Relaxed structures from a DFT study of C on Si's site at the I3 (T2) stacking fault on (0001) in Si (P63/mmc)

They can include metastable forms, forms that only their symmetry keeps from distorting, and reference structures, such as a clean host or a free molecule. Many lattices were held, and may come from another functional. Learned potentials proposed many of the starting structures, and made any amorphous part.

A periodic cell with the fault and a point defect at one site (1 C and 239 Si atoms), relaxed in r2SCAN:
240
Lattice="11.487 -6.632 0 0 13.264 0 0 0 31.6319" pbc="T T T"
Si 5.74 -3.304 0.035
Si 9.585 -3.32 0.035
Si 7.664 -0.004 0.037
Si 9.56 3.312 0.035
Si 0.009 6.622 0.035
Si 3.829 6.638 0.037
Si 7.649 6.623 0.035
Si 11.481 6.628 0.037
Si 1.918 9.96 0.035
Si 3.829 0.062 0.107
Si 1.968 3.285 0.107
Si 5.69 3.285 0.107
Si 5.727 -3.257 2.4
Si 9.632 -3.332 2.4
Si 7.671 -0.008 2.4
Si 9.513 3.3 2.4
Si 0.043 6.587 2.4
Si 3.829 6.647 2.4
Si 7.616 6.588 2.4
Si 11.474 6.624 2.401
Si 1.931 10.007 2.4
Si 3.828 0.322 2.507
Si 2.193 3.155 2.506
Si 5.465 3.155 2.507
Si 7.658 -4.421 3.186
Si 9.588 -1.114 3.195
Si 1.952 -1.012 3.194
Si 5.706 -1.011 3.193
Si 0.101 2.196 3.193
C 3.829 2.212 3.18
Si 7.558 2.196 3.193
Si 1.978 5.448 3.193
Si 5.682 5.448 3.193
Si 9.557 5.517 3.196
Si 0 8.842 3.186
Si 3.829 8.861 3.196
Si 3.83 2.21 5.214
Si 7.658 -4.421 5.553
Si 1.911 -1.102 5.553
Si 5.746 -1.102 5.552
Si 9.573 -1.106 5.559
Si 0.002 2.206 5.553
Si 7.656 2.206 5.552
Si 1.919 5.527 5.553
Si 5.739 5.528 5.553
Si 9.572 5.526 5.56
Si 0 8.842 5.554
Si 3.829 8.844 5.559
Si 5.743 -3.314 6.35
Si 3.829 0.05 6.262
Si 1.959 3.29 6.262
Si 5.7 3.291 6.262
Si 9.575 -3.317 6.35
Si 0 0 6.356
Si 7.658 -0.001 6.355
Si 9.57 3.315 6.35
Si 0.002 6.63 6.35
Si 3.829 6.632 6.355
Si 7.656 6.631 6.35
Si 1.914 9.949 6.35
Si 5.744 -3.311 8.717
Si 9.576 -3.319 8.717
Si 3.829 0.032 8.658
Si 7.661 -0.002 8.719
Si 1.943 3.3 8.658
Si 5.715 3.3 8.658
Si 9.568 3.313 8.717
Si 0.004 6.63 8.717
Si 3.829 6.636 8.719
Si 7.653 6.63 8.717
Si 11.483 6.63 8.72
Si 1.913 9.952 8.717
Si 7.658 -4.421 9.517
Si 1.927 -1.093 9.494
Si 5.731 -1.093 9.493
Si 9.576 -1.107 9.517
Si 0.017 2.216 9.493
Si 3.83 2.211 9.516
Si 7.641 2.215 9.493
Si 1.919 5.51 9.493
Si 5.739 5.51 9.493
Si 9.569 5.525 9.517
Si 0 8.842 9.517
Si 3.829 8.847 9.517
Si 7.658 -4.421 11.888
Si 1.922 -1.101 11.872
Si 5.736 -1.101 11.872
Si 9.572 -1.105 11.887
Si 0.007 2.215 11.872
Si 3.829 2.211 11.887
Si 7.65 2.215 11.872
Si 1.915 5.518 11.872
Si 5.743 5.518 11.872
Si 9.573 5.527 11.887
Si 0 8.843 11.888
Si 3.829 8.842 11.887
Si 5.742 -3.311 12.678
Si 9.576 -3.317 12.677
Si 0.005 0.003 12.672
Si 3.829 0.001 12.683
Si 7.653 0.003 12.671
Si 1.915 3.315 12.683
Si 5.742 3.315 12.684
Si 9.568 3.315 12.677
Si 0.003 6.629 12.678
Si 3.829 6.626 12.672
Si 7.654 6.629 12.677
Si 1.915 9.952 12.677
Si 5.743 -3.313 15.032
Si 9.575 -3.317 15.032
Si 0.002 0.001 15.029
Si 3.829 0.001 15.037
Si 7.656 0.001 15.028
Si 1.915 3.316 15.037
Si 5.743 3.316 15.038
Si 9.571 3.315 15.032
Si 0.002 6.631 15.032
Si 3.829 6.63 15.028
Si 7.656 6.631 15.032
Si 1.915 9.951 15.032
Si 9.573 -5.528 15.827
Si 3.829 -2.21 15.832
Si 7.659 -2.21 15.827
Si 1.914 1.105 15.833
Si 5.744 1.105 15.833
Si 9.572 1.104 15.827
Si 0 4.421 15.832
Si 3.829 4.422 15.833
Si 7.658 4.422 15.833
Si 1.916 7.738 15.827
Si 5.742 7.738 15.827
Si -0.001 11.054 15.827
Si 9.573 -5.527 18.204
Si 3.829 -2.211 18.208
Si 7.658 -2.211 18.204
Si 1.914 1.105 18.208
Si 5.744 1.105 18.208
Si 9.573 1.105 18.204
Si 0 4.422 18.208
Si 3.829 4.422 18.208
Si 7.659 4.422 18.208
Si 1.915 7.738 18.204
Si 5.744 7.737 18.204
Si 0 11.053 18.204
Si 5.745 -3.317 19.003
Si 9.572 -3.316 19.004
Si -0.001 -0.001 19.003
Si 3.83 0 19.004
Si 7.66 -0.001 19.003
Si 1.914 3.316 19.004
Si 5.744 3.316 19.004
Si 9.574 3.316 19.004
Si 0 6.633 19.003
Si 3.829 6.634 19.003
Si 7.659 6.633 19.004
Si 1.914 9.947 19.004
Si 5.744 -3.318 21.359
Si 9.572 -3.316 21.359
Si 3.829 -0.001 21.358
Si 7.66 -0.001 21.357
Si 1.914 3.316 21.358
Si 5.744 3.316 21.358
Si 9.574 3.316 21.359
Si -0.001 6.633 21.359
Si 3.829 6.634 21.357
Si 7.659 6.633 21.359
Si 11.485 6.631 21.357
Si 1.914 9.947 21.359
Si 7.658 -4.421 22.16
Si 1.913 -1.106 22.154
Si 5.746 -1.106 22.153
Si 9.574 -1.106 22.16
Si -0.001 2.209 22.154
Si 3.83 2.211 22.153
Si 7.66 2.209 22.153
Si 1.915 5.528 22.154
Si 5.744 5.528 22.154
Si 9.572 5.526 22.16
Si 0 8.843 22.16
Si 3.83 8.843 22.16
Si 7.659 -4.421 24.535
Si 5.747 -1.106 24.527
Si 9.574 -1.105 24.537
Si -0.001 2.209 24.527
Si 3.83 2.21 24.526
Si 7.66 2.209 24.527
Si 1.916 5.529 24.527
Si 5.744 5.529 24.527
Si 9.574 5.527 24.537
Si 0.001 8.842 24.536
Si 3.83 8.843 24.537
Si 1.913 12.158 24.527
Si 5.745 -3.313 25.337
Si 9.575 -3.318 25.337
Si 0.003 0.001 25.338
Si 3.83 -0.003 25.321
Si 7.657 0.001 25.337
Si 1.913 3.317 25.321
Si 5.747 3.317 25.321
Si 9.571 3.314 25.336
Si 0.004 6.631 25.337
Si 3.83 6.63 25.337
Si 7.656 6.631 25.336
Si 1.914 9.951 25.337
Si 5.744 -3.31 27.71
Si 9.579 -3.32 27.71
Si 0.006 0.003 27.713
Si 3.829 -0.003 27.689
Si 7.653 0.003 27.712
Si 1.912 3.317 27.689
Si 5.747 3.317 27.689
Si 9.567 3.312 27.71
Si 0.006 6.629 27.71
Si 3.829 6.625 27.713
Si 7.652 6.629 27.71
Si 1.914 9.955 27.71
Si 7.659 -4.422 28.507
Si 1.924 -1.097 28.52
Si 5.735 -1.097 28.52
Si 9.572 -1.105 28.5
Si 0.013 2.214 28.52
Si 3.83 2.211 28.463
Si 7.647 2.214 28.52
Si 1.918 5.514 28.52
Si 5.741 5.514 28.52
Si 9.574 5.527 28.5
Si 0.001 8.843 28.507
Si 3.83 8.842 28.5
Si 3.829 2.211 30.817
Si 7.658 -4.422 30.878
Si 1.933 -1.083 30.899
Si 5.725 -1.082 30.899
Si 9.577 -1.108 30.868
Si 0.029 2.215 30.899
Si 7.629 2.215 30.899
Si 1.926 5.5 30.899
Si 5.734 5.499 30.899
Si 9.568 5.523 30.868
Si 0 8.842 30.878
Si 3.829 8.848 30.868

A periodic cell with the fault and a point defect at one site (1 C and 239 Si atoms), relaxed in r2SCAN:
240
Lattice="11.487 -6.632 0 0 13.264 0 0 0 31.6319" pbc="T T T"
Si 9.61 -3.408 0.025
Si 5.728 -3.307 0.028
C -0.001 0.001 0.01
Si 3.729 0.014 0.025
Si 7.658 0 0.017
Si 1.877 3.223 0.025
Si 5.759 3.325 0.028
Si 9.635 3.396 0.024
Si 0 6.615 0.028
Si 3.829 6.632 0.017
Si 7.758 6.647 0.024
Si 1.853 10.027 0.025
Si 0.001 0.001 2.045
Si 5.743 -3.316 2.391
Si 9.57 -3.319 2.384
Si 3.828 0.005 2.384
Si 7.658 0.001 2.385
Si 1.918 3.313 2.384
Si 5.745 3.317 2.391
Si 9.578 3.316 2.384
Si 0 6.632 2.391
Si 3.829 6.632 2.385
Si 7.66 6.637 2.384
Si 1.91 9.948 2.385
Si 1.871 -1.08 3.094
Si 0 2.161 3.094
Si 9.618 5.553 3.093
Si 7.659 -4.421 3.187
Si 5.742 -1.104 3.181
Si 9.573 -1.107 3.181
Si 3.829 2.211 3.187
Si 7.661 2.212 3.181
Si 1.915 5.525 3.181
Si 5.746 5.528 3.181
Si 0 8.843 3.187
Si 3.828 8.844 3.182
Si 1.888 -1.089 5.491
Si 5.74 -1.103 5.549
Si 9.573 -1.109 5.549
Si 0.001 2.179 5.49
Si 7.663 2.213 5.548
Si 1.915 5.523 5.548
Si 5.748 5.53 5.549
Si 9.602 5.544 5.489
Si 3.825 8.845 5.549
Si 7.655 -4.419 5.551
Si 3.833 2.213 5.551
Si 0.001 8.839 5.551
Si 5.741 -3.314 6.349
Si 9.586 -3.328 6.326
Si 0.001 0.001 6.347
Si 3.813 -0.004 6.326
Si 7.658 0.001 6.349
Si 1.902 3.304 6.326
Si 5.747 3.318 6.349
Si 9.577 3.334 6.325
Si 0 6.629 6.349
Si 3.829 6.632 6.349
Si 7.676 6.627 6.325
Si 1.911 9.965 6.326
Si 5.744 -3.316 8.717
Si 9.58 -3.32 8.702
Si 0.001 0 8.716
Si 3.822 -0.004 8.703
Si 7.658 0 8.717
Si 1.908 3.312 8.702
Si 5.743 3.316 8.717
Si 9.573 3.324 8.702
Si 0 6.633 8.717
Si 3.829 6.632 8.717
Si 7.665 6.628 8.702
Si 1.915 9.956 8.703
Si 7.663 -4.424 9.506
Si 1.914 -1.104 9.518
Si 5.74 -1.103 9.512
Si 9.574 -1.109 9.512
Si 0.001 2.21 9.517
Si 3.825 2.208 9.507
Si 7.662 2.214 9.512
Si 1.915 5.523 9.512
Si 5.748 5.529 9.512
Si 9.575 5.528 9.517
Si 0 8.848 9.507
Si 3.826 8.846 9.512
Si 7.66 -4.422 11.883
Si 1.915 -1.105 11.891
Si 5.742 -1.104 11.887
Si 9.573 -1.107 11.886
Si 0 2.211 11.89
Si 3.828 2.21 11.883
Si 7.66 2.212 11.886
Si 1.915 5.525 11.886
Si 5.746 5.528 11.886
Si 9.573 5.527 11.89
Si 0 8.845 11.883
Si 3.828 8.844 11.887
Si 5.744 -3.316 12.682
Si 9.572 -3.317 12.686
Si 0 0 12.687
Si 3.829 0.001 12.687
Si 7.658 0 12.683
Si 1.915 3.315 12.686
Si 5.743 3.316 12.682
Si 9.574 3.316 12.686
Si 0 6.633 12.682
Si 3.829 6.632 12.683
Si 7.658 6.633 12.686
Si 1.914 9.948 12.687
Si 5.744 -3.316 15.038
Si 9.572 -3.316 15.041
Si 0 0 15.041
Si 3.83 0 15.041
Si 7.659 0 15.038
Si 1.916 3.316 15.04
Si 5.744 3.316 15.038
Si 9.573 3.315 15.04
Si 0.001 6.632 15.038
Si 3.83 6.632 15.038
Si 7.658 6.632 15.04
Si 1.915 9.947 15.041
Si 9.572 -5.527 15.837
Si 3.83 -2.211 15.837
Si 7.657 -2.21 15.837
Si 1.915 1.105 15.837
Si 5.745 1.106 15.837
Si 9.573 1.104 15.837
Si 0 4.422 15.837
Si 3.83 4.422 15.837
Si 7.658 4.421 15.837
Si 1.915 7.736 15.837
Si 5.743 7.738 15.837
Si 0 11.053 15.837
Si 9.572 -5.527 18.212
Si 3.83 -2.211 18.214
Si 7.656 -2.21 18.213
Si 1.915 1.105 18.212
Si 5.745 1.107 18.214
Si 9.573 1.103 18.213
Si 0 4.422 18.213
Si 3.831 4.422 18.213
Si 7.657 4.421 18.213
Si 1.914 7.735 18.214
Si 5.742 7.739 18.213
Si 0 11.053 18.212
Si 5.744 -3.316 19.016
Si 9.571 -3.315 19.008
Si 0 0 19.008
Si 3.831 0.001 19.008
Si 7.658 0 19.014
Si 1.917 3.317 19.008
Si 5.744 3.316 19.016
Si 9.573 3.314 19.008
Si 0 6.632 19.016
Si 3.829 6.632 19.014
Si 7.657 6.633 19.008
Si 1.915 9.946 19.008
Si 5.744 -3.316 21.373
Si 9.57 -3.316 21.361
Si 0 0 21.361
Si 3.83 0.001 21.362
Si 7.658 0 21.37
Si 1.917 3.317 21.361
Si 5.743 3.316 21.372
Si 9.573 3.313 21.361
Si 0 6.632 21.372
Si 3.829 6.632 21.37
Si 7.656 6.633 21.361
Si 1.914 9.946 21.362
Si 7.66 -4.423 22.168
Si 1.917 -1.107 22.152
Si 5.741 -1.103 22.168
Si 9.572 -1.108 22.167
Si 0 2.214 22.151
Si 3.827 2.209 22.168
Si 7.661 2.211 22.167
Si 1.915 5.524 22.167
Si 5.746 5.529 22.167
Si 9.57 5.525 22.151
Si 0 8.845 22.168
Si 3.826 8.843 22.168
Si 7.664 -4.425 24.545
Si 1.918 -1.107 24.522
Si 5.738 -1.102 24.543
Si 9.572 -1.112 24.543
Si 0 2.214 24.521
Si 3.823 2.207 24.545
Si 7.664 2.214 24.543
Si 1.915 5.52 24.543
Si 5.749 5.53 24.543
Si 9.57 5.525 24.521
Si 0 8.85 24.545
Si 3.823 8.846 24.543
Si 5.744 -3.317 25.333
Si 0 0 25.295
Si 7.658 0 25.34
Si 5.743 3.315 25.333
Si 0 6.633 25.333
Si 3.829 6.632 25.34
Si 9.581 -3.324 25.352
Si 3.817 -0.004 25.352
Si 1.905 3.308 25.352
Si 9.575 3.328 25.351
Si 7.67 6.628 25.351
Si 1.912 9.96 25.352
Si 0 0 27.649
Si 5.739 -3.313 27.7
Si 9.59 -3.338 27.731
Si 3.8 -0.005 27.731
Si 7.658 0 27.711
Si 1.896 3.294 27.731
Si 5.748 3.318 27.7
Si 9.583 3.343 27.731
Si 0 6.627 27.7
Si 3.829 6.632 27.711
Si 7.686 6.627 27.731
Si 1.904 9.975 27.731
Si 7.653 -4.418 28.5
Si 5.731 -1.102 28.499
Si 9.576 -1.117 28.499
Si 3.834 2.214 28.501
Si 7.667 2.22 28.499
Si 1.911 5.514 28.499
Si 5.756 5.53 28.499
Si 0 8.837 28.501
Si 3.82 8.852 28.499
Si 1.861 -1.074 28.571
Si 0 2.149 28.57
Si 9.626 5.558 28.569
Si 7.646 -4.414 30.864
Si 9.589 -1.163 30.864
Si 5.684 -1.09 30.864
Si 3.842 2.218 30.865
Si 7.701 2.255 30.864
Si 1.898 5.468 30.864
Si 5.803 5.542 30.864
Si 0.001 8.829 30.865
Si 3.787 8.887 30.864
Si 1.636 -0.945 30.971
Si 0 1.891 30.969
Si 9.851 5.688 30.969
